Relaxed structures from a DFT study of Sn on In's site next to a vacancy of Ga in InGaZnO4 (P2/m); Ga and Zn ordered in rows, on the In site with 6 O at a mean 2.19 Å

They can include metastable forms, forms that only their symmetry keeps from distorting, and reference structures, such as a clean host or a free molecule. Many lattices were held, and may come from another functional. Learned potentials proposed many of the starting structures, and made any amorphous part.

A supercell with the defect (23 Ga, 23 In, 96 O, 1 Sn and 24 Zn atoms, charge -1, net moment 1 μB), relaxed in HSE06:
167
Lattice="-6.6269 -7.6318 8.5523 -6.6422 7.5823 -8.6074 -3.3892 -9.5682 -8.6349" pbc="T T T"
O -9.965 -1.961 -14.944
Ga -8.348 -2.931 -14.748
O -13.346 -5.801 -12.825
O -6.7 -5.74 -12.795
O -8.337 -2.899 -12.804
O -10.008 -0.07 -12.806
O -10.009 -5.735 -12.678
O -11.652 -2.916 -12.69
O -8.285 2.796 -12.659
In -11.681 -4.833 -11.689
In -8.349 -4.813 -11.682
In -10.003 -1.969 -11.695
In -8.348 0.902 -11.683
O -11.7 -6.759 -10.704
O -6.709 -3.854 -10.663
O -8.344 -1.006 -10.698
O -8.363 -6.712 -10.573
O -10.002 -3.857 -10.567
Ga -15.005 -6.782 -8.651
Zn -11.67 -6.736 -8.727
Zn -5.042 -6.733 -8.684
Zn -6.648 -3.92 -8.695
Zn -8.361 -0.931 -8.716
Ga -13.357 -9.633 -8.639
Ga -8.37 -6.736 -8.648
Ga -10.008 -3.866 -8.634
Ga -6.652 1.868 -8.574
O -13.388 -7.747 -8.449
O -6.77 -7.723 -8.437
O -8.406 -4.852 -8.422
O -10.039 -1.984 -8.43
O -6.752 3.757 -8.416
O -9.963 -7.671 -8.343
O -11.609 -4.788 -8.338
O -4.958 -4.8 -8.289
O -8.279 0.971 -8.341
O -6.8 -2.016 -8.191
O -13.37 -9.639 -6.495
O -15.03 -6.802 -6.486
O -8.392 -6.744 -6.471
O -11.669 -1.033 -6.458
O -6.75 -9.603 -6.44
O -9.951 -9.537 -6.352
O -11.604 -6.698 -6.424
O -10.044 -3.892 -6.443
O -8.365 4.708 -6.438
O -4.983 -6.703 -6.347
O -3.415 -3.962 -6.32
O -13.237 -3.848 -6.349
O -6.633 -3.826 -6.341
O -8.277 -0.955 -6.343
O -9.933 1.899 -6.344
O -6.794 1.878 -6.337
O -4.927 4.758 -6.3
Ga -8.344 -10.514 -6.162
Ga -9.992 -7.665 -6.2
Ga -11.639 -4.825 -6.19
Zn -5.013 0.899 -6.208
Zn -11.65 -10.545 -6.104
Zn -5.055 -10.515 -6.074
Zn -13.315 -7.694 -6.146
Zn -6.695 -7.681 -6.079
Ga -3.364 -7.66 -6.142
Zn -8.338 -4.814 -6.054
Ga -5.017 -4.818 -6.116
Zn -9.978 -1.952 -6.053
Ga -6.661 -1.936 -6.053
Ga -8.332 0.926 -6.095
Zn -6.66 3.788 -6.032
O -5.093 -1.04 -5.934
O -8.371 -10.514 -4.21
O -13.257 -7.59 -4.158
O -10.054 -7.596 -4.247
O -11.652 -4.933 -4.209
O -5.067 -4.827 -4.177
O -13.26 -1.992 -4.216
O -8.359 0.888 -4.163
O -9.992 -13.397 -4.112
O -11.635 -10.559 -4.132
O -6.663 -7.648 -4.089
O -8.331 -4.812 -4.063
O -9.971 -1.957 -4.069
O -6.81 -2.024 -4.138
O -3.245 -1.949 -4.122
O -11.605 0.907 -4.076
O -4.969 1.03 -4.113
In -5.002 -0.98 -3.355
In -11.665 -12.451 -3.113
In -8.359 -12.429 -3.115
In -13.284 -9.575 -3.132
In -10.025 -9.579 -3.059
In -6.692 -9.567 -3.097
Sn -11.654 -6.752 -3.111
In -8.334 -6.721 -3.089
In -5.022 -6.704 -3.067
In -13.304 -3.871 -3.093
In -9.986 -3.867 -3.074
In -3.355 -3.825 -3.13
In -11.636 -1.015 -3.083
In -1.679 -0.975 -3.082
In -9.968 1.863 -3.066
In -6.638 1.878 -3.107
In -3.327 1.891 -3.085
In -6.681 -3.861 -3.02
In -8.335 -1.001 -3.016
O -11.659 -8.536 -2.187
O -11.706 -14.364 -2.114
O -6.716 -11.483 -2.093
O -8.362 -8.618 -2.113
O -10.088 -5.828 -2.122
O -3.372 -5.735 -2.084
O -11.655 -2.954 -2.088
O -5.012 -2.851 -2.139
O -6.631 -0.052 -2.133
O -8.357 -14.345 -1.984
O -10.004 -11.501 -1.99
O -5.009 -8.606 -1.965
O -13.211 -5.82 -2.026
O -3.345 -0.023 -1.995
O -6.681 -5.765 -1.948
O -8.353 -2.926 -1.922
O -1.686 -2.884 -1.942
O -9.984 -0.052 -1.939
Zn -4.992 -2.85 -0.164
Zn -6.616 -0.031 -0.162
Zn -6.7 -11.455 -0.104
Zn -8.364 -8.619 -0.107
Zn -10.005 -5.806 -0.09
Zn -3.35 -5.708 -0.092
Zn -11.629 -2.948 -0.09
Ga -3.353 -0.026 -0.077
Ga -9.977 -11.494 -0.038
Ga -5.019 -8.604 -0.017
Ga -6.674 -5.757 0
Ga -8.318 -2.91 0.013
Ga -1.71 -2.867 -0.006
O -9.962 -15.29 0.25
O -8.375 -12.505 0.174
O -5.051 -6.724 0.167
O -6.685 -3.863 0.158
O -8.336 -1.011 0.167
O -1.75 -0.985 0.195
O -9.823 -9.743 0.321
O -6.601 -9.527 0.286
O -8.27 -6.673 0.263
O -11.696 -6.511 0.347
O -9.911 -3.832 0.297
O -3.314 -3.777 0.305
O -11.568 -0.993 0.292
O -4.934 -0.939 0.314
O -6.672 -5.752 2.126
O -8.325 -2.91 2.13
Zn -10.002 -9.568 2.323
O -8.203 -8.534 2.301
O -9.842 -5.705 2.319
O -4.922 -2.823 2.295
Ga -6.637 -9.535 2.438
Ga -9.929 -3.847 2.442
Zn -8.32 -12.434 2.504
Ga -8.268 -6.681 2.465
Zn -4.988 -6.683 2.547
Zn -6.62 -3.823 2.54
Ga -3.317 -3.799 2.468
O -8.261 -6.68 4.41
In -6.635 -5.739 5.539
O -6.661 -7.673 6.521
Zn -6.637 -7.661 8.5
